Relaxed structures: Fm-3m CaO(100) on C2/m Lu2Si2O7(110)

7 cells of CaO(100) on 3 of Lu2Si2O7(110), with [001] along [001]; the film is strained by −1.4% and −2.9% in the plane and +1.3% along its normal. The learned potential PET-MAD placed the film on the substrate, for up to three pairs of terminations. DFT then relaxed up to 6 Å on each side of the interface, with the rest of the substrate held and the rest of the film rigid, and the same atoms of each slab alone.

The interface (56 Ca, 24 Lu, 140 O and 24 Si atoms), relaxed in r2SCAN+rVV10:
244
Lattice="4.6994 0 0 -2.113 16.3789 0 0 0 53.76" pbc="T T F"
O 4.308 2.679 7.303
O 3.603 8.139 7.303
O 2.899 13.599 7.303
O 2.757 0.365 7.559
O 2.053 5.825 7.559
O 1.348 11.284 7.559
Lu 1.102 3.997 7.96
Lu 0.398 9.456 7.96
Lu -0.306 14.916 7.96
Si 3.464 1.651 8.217
Si 2.76 7.111 8.217
Si 2.055 12.57 8.217
O 2.347 2.632 8.978
O 1.642 8.091 8.978
O 0.938 13.551 8.978
O 4.422 1.124 9.468
O 3.717 6.584 9.468
O 3.013 12.043 9.468
O 0.413 4.348 9.909
O -0.292 9.807 9.909
O -0.996 15.267 9.909
Si 0.24 0.084 10.601
Si -0.464 5.544 10.601
Si -1.168 11.004 10.601
Lu 1.858 2.991 11.069
Lu 1.154 8.451 11.069
Lu 0.449 13.911 11.069
O 2.993 4.867 11.395
O 2.288 10.327 11.395
O 1.584 15.786 11.395
O 1.148 0.999 11.597
O 0.444 6.459 11.597
O -0.261 11.918 11.597
O 3.281 2.264 12.679
O 0.716 3.923 12.698
O 2.577 7.723 12.679
O 0.012 9.383 12.698
O 1.872 13.183 12.679
O -0.692 14.842 12.698
Lu 2.586 0.255 13.116
Lu 1.882 5.715 13.116
Lu 1.178 11.174 13.116
Si 4.208 3.274 13.564
Si 3.504 8.733 13.564
Si 2.8 14.193 13.564
O 3.281 4.406 14.286
O 2.577 9.866 14.286
O 1.872 15.325 14.286
O 0.237 2.402 14.726
O -0.468 7.862 14.726
O -1.172 13.322 14.726
O 1.892 0.399 15.166
O 1.187 5.858 15.166
O 0.483 11.318 15.166
Si 0.964 1.531 15.888
Si 0.26 6.991 15.888
Si -0.444 12.45 15.888
Lu 2.586 4.549 16.336
Lu 1.882 10.009 16.336
Lu 1.178 15.469 16.336
O 4.456 0.881 16.754
O 1.892 2.541 16.773
O 3.752 6.341 16.754
O 1.187 8.001 16.773
O 3.048 11.801 16.754
O 0.483 13.46 16.773
O 3.985 3.792 17.92
O 1.421 5.452 17.939
O 3.281 9.252 17.92
O 0.716 10.912 17.939
O 2.577 14.711 17.92
O 0.012 16.371 17.939
Lu 3.291 1.784 18.357
Lu 2.586 7.244 18.357
Lu 1.882 12.703 18.357
Si 0.213 4.802 18.805
Si -0.491 10.262 18.805
Si -1.195 15.722 18.805
O -0.01 0.475 19.527
O -0.714 5.935 19.527
O -1.418 11.394 19.527
O 0.941 3.931 19.967
O 0.237 9.391 19.967
O -0.468 14.85 19.967
O 2.596 1.927 20.407
O 1.892 7.387 20.407
O 1.187 12.846 20.407
Si 1.669 3.06 21.129
Si 0.964 8.519 21.129
Si 0.26 13.979 21.129
Lu 3.995 0.618 21.577
Lu 3.291 6.078 21.577
Lu 2.586 11.538 21.577
O 0.461 2.41 21.995
O 2.596 4.07 22.014
O -0.243 7.87 21.995
O 1.892 9.529 22.014
O -0.947 13.329 21.995
O 1.187 14.989 22.014
O -0.687 10.783 23.014
O 0.007 5.342 23.072
O -1.431 16.254 23.123
O 2.837 1.523 23.222
O 2.165 6.959 23.286
O 1.496 12.382 23.283
Lu 4.046 3.309 23.556
Lu 3.33 8.804 23.597
Lu 2.62 14.247 23.63
Si 0.883 6.31 24.044
Si 0.227 11.688 24.007
Si 1.626 0.828 24.065
O 0.724 1.956 24.83
O -0.006 7.468 24.774
O -0.634 12.833 24.78
O 0.712 10.537 25.066
O 0.235 16.123 25.055
O 1.381 5.309 25.229
O 3.48 3.721 25.557
O 2.858 9.219 25.732
O 2.172 14.504 25.773
Si 2.379 4.654 26.319
Si 1.638 10.133 26.349
Si 1.069 15.586 26.358
Lu -0.148 2.44 26.838
Lu -0.722 7.766 26.8
Lu -1.179 13.118 26.801
O 3.872 0.46 27.114
O 3.176 5.825 27.098
O 2.117 11.497 27.065
O 1.564 3.607 27.234
O 0.83 9.1 27.304
O 0.04 14.753 27.273
O 4.04 2.981 28.978
O -0.665 12.498 28.963
O -0.797 7.792 29.051
Ca 3.93 5.402 29.322
Ca 1.598 7.834 29.446
Ca -0.64 10.16 29.359
Ca 1.687 12.409 29.395
Ca 3.925 0.632 29.469
Ca 1.667 3.105 29.467
Ca -0.515 14.871 29.496
O 1.576 0.799 29.651
O 1.552 5.497 29.657
O 1.727 10.138 29.734
O 1.866 14.705 29.661
Ca 1.573 0.753 31.922
O 3.922 0.787 31.938
O 1.615 3.105 31.908
Ca 1.611 5.446 31.89
O 3.955 5.431 31.88
Ca -0.709 7.773 31.92
O 1.64 7.782 31.894
O -0.648 10.113 31.88
Ca 1.698 10.123 31.93
O 1.722 12.452 31.912
O -0.555 14.757 31.945
Ca 1.79 14.783 31.925
Ca 3.963 3.092 31.957
Ca -0.626 12.454 31.95
O 1.563 0.756 34.333
Ca 3.913 0.756 34.333
Ca 1.597 3.095 34.333
O 3.947 3.095 34.333
O 1.631 5.435 34.333
Ca 3.98 5.435 34.333
O -0.685 7.775 34.333
Ca 1.665 7.775 34.333
Ca -0.651 10.115 34.333
O 1.698 10.115 34.333
O -0.617 12.455 34.333
Ca 1.732 12.455 34.333
Ca -0.584 14.795 34.333
O 1.766 14.795 34.333
Ca 1.563 0.756 36.761
O 3.913 0.756 36.761
O 1.597 3.095 36.761
Ca 3.947 3.095 36.761
Ca 1.631 5.435 36.761
O 3.98 5.435 36.761
Ca -0.685 7.775 36.761
O 1.665 7.775 36.761
O -0.651 10.115 36.761
Ca 1.698 10.115 36.761
Ca -0.617 12.455 36.761
O 1.732 12.455 36.761
O -0.584 14.795 36.761
Ca 1.766 14.795 36.761
O 1.563 0.756 39.189
Ca 3.913 0.756 39.189
Ca 1.597 3.095 39.189
O 3.947 3.095 39.189
O 1.631 5.435 39.189
Ca 3.98 5.435 39.189
O -0.685 7.775 39.189
Ca 1.665 7.775 39.189
Ca -0.651 10.115 39.189
O 1.698 10.115 39.189
O -0.617 12.455 39.189
Ca 1.732 12.455 39.189
Ca -0.584 14.795 39.189
O 1.766 14.795 39.189
Ca 1.563 0.756 41.617
O 3.913 0.756 41.617
O 1.597 3.095 41.617
Ca 3.947 3.095 41.617
Ca 1.631 5.435 41.617
O 3.98 5.435 41.617
Ca -0.685 7.775 41.617
O 1.665 7.775 41.617
O -0.651 10.115 41.617
Ca 1.698 10.115 41.617
Ca -0.617 12.455 41.617
O 1.732 12.455 41.617
O -0.584 14.795 41.617
Ca 1.766 14.795 41.617
O 1.563 0.755 44.017
Ca 3.913 0.754 44.031
Ca 1.598 3.094 44.031
O 3.946 3.095 44.017
O 1.631 5.435 44.017
Ca 3.981 5.434 44.031
O -0.685 7.775 44.017
Ca 1.665 7.774 44.031
Ca -0.651 10.114 44.031
O 1.698 10.115 44.017
O -0.618 12.455 44.017
Ca 1.733 12.454 44.031
Ca -0.583 14.793 44.031
O 1.766 14.794 44.017
Ca 1.564 0.753 46.43
O 3.913 0.753 46.392
O 1.597 3.093 46.392
Ca 3.948 3.093 46.43
Ca 1.632 5.433 46.43
O 3.98 5.433 46.392
Ca -0.684 7.772 46.43
O 1.664 7.772 46.392
O -0.652 10.112 46.392
Ca 1.699 10.112 46.43
Ca -0.616 12.452 46.43
O 1.732 12.452 46.392
O -0.584 14.792 46.392
Ca 1.767 14.792 46.43

The slab of C2/m Lu2Si2O7(110) alone (24 Lu, 84 O and 24 Si atoms), relaxed in r2SCAN+rVV10:
132
Lattice="4.6994 0 0 -2.113 16.3789 0 0 0 33.6" pbc="T T F"
O 4.308 2.679 6.755
O 3.603 8.139 6.755
O 2.899 13.599 6.755
O 2.757 0.365 7.011
O 2.053 5.825 7.011
O 1.348 11.284 7.011
Lu 1.102 3.997 7.412
Lu 0.398 9.456 7.412
Lu -0.306 14.916 7.412
Si 3.464 1.651 7.67
Si 2.76 7.111 7.67
Si 2.055 12.57 7.67
O 2.347 2.632 8.431
O 1.642 8.091 8.431
O 0.938 13.551 8.431
O 4.422 1.124 8.92
O 3.717 6.584 8.92
O 3.013 12.043 8.92
O 0.413 4.348 9.361
O -0.292 9.807 9.361
O -0.996 15.267 9.361
Si 0.24 0.084 10.054
Si -0.464 5.544 10.054
Si -1.168 11.004 10.054
Lu 1.858 2.991 10.521
Lu 1.154 8.451 10.521
Lu 0.449 13.911 10.521
O 2.993 4.867 10.847
O 2.288 10.327 10.847
O 1.584 15.786 10.847
O 1.148 0.999 11.05
O 0.444 6.459 11.05
O -0.261 11.918 11.05
O 3.281 2.264 12.131
O 2.577 7.723 12.131
O 1.872 13.183 12.131
O 0.716 3.923 12.15
O 0.012 9.383 12.15
O -0.692 14.842 12.15
Lu 2.586 0.255 12.568
Lu 1.882 5.715 12.568
Lu 1.178 11.174 12.568
Si 4.208 3.274 13.016
Si 3.504 8.733 13.016
Si 2.8 14.193 13.016
O 3.281 4.406 13.738
O 2.577 9.866 13.738
O 1.872 15.325 13.738
O 0.237 2.402 14.178
O -0.468 7.862 14.178
O -1.172 13.322 14.178
O 1.892 0.399 14.618
O 1.187 5.858 14.618
O 0.483 11.318 14.618
Si 0.964 1.531 15.34
Si 0.26 6.991 15.34
Si -0.444 12.45 15.34
Lu 2.586 4.549 15.788
Lu 1.882 10.009 15.788
Lu 1.178 15.469 15.788
O 4.456 0.881 16.206
O 1.892 2.541 16.225
O 3.752 6.341 16.206
O 1.187 8.001 16.225
O 3.048 11.801 16.206
O 0.483 13.46 16.225
O 3.985 3.792 17.372
O 1.421 5.452 17.391
O 3.281 9.252 17.372
O 0.716 10.912 17.391
O 2.577 14.711 17.372
O 0.012 16.371 17.391
Lu 3.291 1.784 17.809
Lu 2.586 7.244 17.809
Lu 1.882 12.703 17.809
Si 0.213 4.802 18.257
Si -0.491 10.262 18.257
Si -1.195 15.722 18.257
O -0.01 0.475 18.979
O -0.714 5.935 18.979
O -1.418 11.394 18.979
O 0.941 3.931 19.419
O 0.237 9.391 19.419
O -0.468 14.85 19.419
O 2.596 1.927 19.859
O 1.892 7.387 19.859
O 1.187 12.846 19.859
Si 1.669 3.06 20.581
Si 0.964 8.519 20.581
Si 0.26 13.979 20.581
Lu 3.995 0.618 21.029
Lu 3.291 6.078 21.029
Lu 2.586 11.538 21.029
O 0.461 2.41 21.447
O -0.243 7.87 21.447
O -0.947 13.329 21.447
O 2.596 4.07 21.466
O 1.892 9.529 21.466
O 1.187 14.989 21.466
O 0.01 5.329 22.518
O -0.694 10.789 22.518
O -1.399 16.248 22.518
O 2.882 1.475 22.721
O 2.178 6.935 22.721
O 1.474 12.394 22.721
Lu 4.021 3.334 23.035
Lu 3.317 8.793 23.035
Lu 2.612 14.253 23.035
Si 1.634 0.789 23.503
Si 0.93 6.248 23.503
Si 0.225 11.708 23.503
O 0.746 1.972 24.21
O 0.042 7.432 24.209
O -0.662 12.892 24.209
O 1.46 5.188 24.616
O 0.756 10.648 24.616
O 0.051 16.107 24.616
O 3.547 3.691 25.12
O 2.843 9.15 25.12
O 2.139 14.61 25.12
Si 2.418 4.669 25.861
Si 1.713 10.129 25.861
Si 1.009 15.589 25.861
Lu 0.074 2.331 26.147
Lu -0.631 7.791 26.147
Lu -1.335 13.251 26.147
O 3.819 0.502 26.522
O 3.114 5.961 26.522
O 2.41 11.421 26.523
O 1.57 3.647 26.781
O 0.866 9.107 26.781
O 0.162 14.567 26.781

The strained slab of Fm-3m CaO(100) alone (56 Ca and 56 O atoms), relaxed in r2SCAN+rVV10:
112
Lattice="4.6994 0 0 -2.113 16.3789 0 0 0 30.24" pbc="T T F"
O 1.561 0.756 6.7
Ca 3.911 0.756 6.675
Ca 1.595 3.095 6.675
O 3.945 3.095 6.7
O 1.629 5.435 6.7
Ca 3.979 5.435 6.675
O -0.687 7.775 6.7
Ca 1.663 7.775 6.675
Ca -0.653 10.115 6.675
O 1.697 10.115 6.7
O -0.619 12.455 6.7
Ca 1.73 12.455 6.675
Ca -0.585 14.795 6.675
O 1.764 14.795 6.7
Ca 1.561 0.756 9.066
O 3.911 0.756 9.056
O 1.595 3.096 9.056
Ca 3.945 3.096 9.066
Ca 1.629 5.436 9.066
O 3.978 5.436 9.056
Ca -0.687 7.776 9.066
O 1.663 7.776 9.056
O -0.653 10.115 9.056
Ca 1.696 10.115 9.066
Ca -0.619 12.455 9.066
O 1.73 12.455 9.056
O -0.586 14.795 9.056
Ca 1.764 14.795 9.066
O 1.561 0.757 11.478
Ca 3.911 0.757 11.478
Ca 1.595 3.097 11.478
O 3.945 3.097 11.478
O 1.629 5.436 11.478
Ca 3.979 5.436 11.478
O -0.687 7.776 11.478
Ca 1.663 7.776 11.478
Ca -0.653 10.116 11.478
O 1.696 10.116 11.478
O -0.619 12.456 11.478
Ca 1.73 12.456 11.478
Ca -0.586 14.796 11.478
O 1.764 14.796 11.478
Ca 1.561 0.757 13.906
O 3.911 0.757 13.906
O 1.595 3.097 13.906
Ca 3.945 3.097 13.906
Ca 1.629 5.436 13.906
O 3.979 5.436 13.906
Ca -0.687 7.776 13.906
O 1.663 7.776 13.906
O -0.653 10.116 13.906
Ca 1.696 10.116 13.906
Ca -0.619 12.456 13.906
O 1.73 12.456 13.906
O -0.586 14.796 13.906
Ca 1.764 14.796 13.906
O 1.561 0.757 16.334
Ca 3.911 0.757 16.334
Ca 1.595 3.097 16.334
O 3.945 3.097 16.334
O 1.629 5.436 16.334
Ca 3.979 5.436 16.334
O -0.687 7.776 16.334
Ca 1.663 7.776 16.334
Ca -0.653 10.116 16.334
O 1.696 10.116 16.334
O -0.619 12.456 16.334
Ca 1.73 12.456 16.334
Ca -0.586 14.796 16.334
O 1.764 14.796 16.334
Ca 1.561 0.757 18.762
O 3.911 0.757 18.762
O 1.595 3.097 18.762
Ca 3.945 3.097 18.762
Ca 1.629 5.436 18.762
O 3.979 5.436 18.762
Ca -0.687 7.776 18.762
O 1.663 7.776 18.762
O -0.653 10.116 18.762
Ca 1.696 10.116 18.762
Ca -0.619 12.456 18.762
O 1.73 12.456 18.762
O -0.586 14.796 18.762
Ca 1.764 14.796 18.762
O 1.561 0.756 21.163
Ca 3.912 0.756 21.177
Ca 1.596 3.095 21.177
O 3.944 3.096 21.163
O 1.629 5.436 21.163
Ca 3.979 5.435 21.177
O -0.687 7.776 21.163
Ca 1.663 7.775 21.177
Ca -0.652 10.115 21.177
O 1.696 10.116 21.163
O -0.62 12.456 21.163
Ca 1.731 12.455 21.177
Ca -0.585 14.795 21.177
O 1.764 14.795 21.163
O 3.911 0.754 23.537
O 1.595 3.094 23.537
O 3.978 5.434 23.537
O 1.662 7.773 23.537
O -0.653 10.113 23.537
O 1.73 12.453 23.537
O -0.586 14.793 23.537
Ca 1.562 0.754 23.576
Ca 3.946 3.094 23.576
Ca 1.63 5.434 23.576
Ca -0.686 7.774 23.576
Ca 1.698 10.113 23.576
Ca -0.618 12.453 23.576
Ca 1.765 14.793 23.576
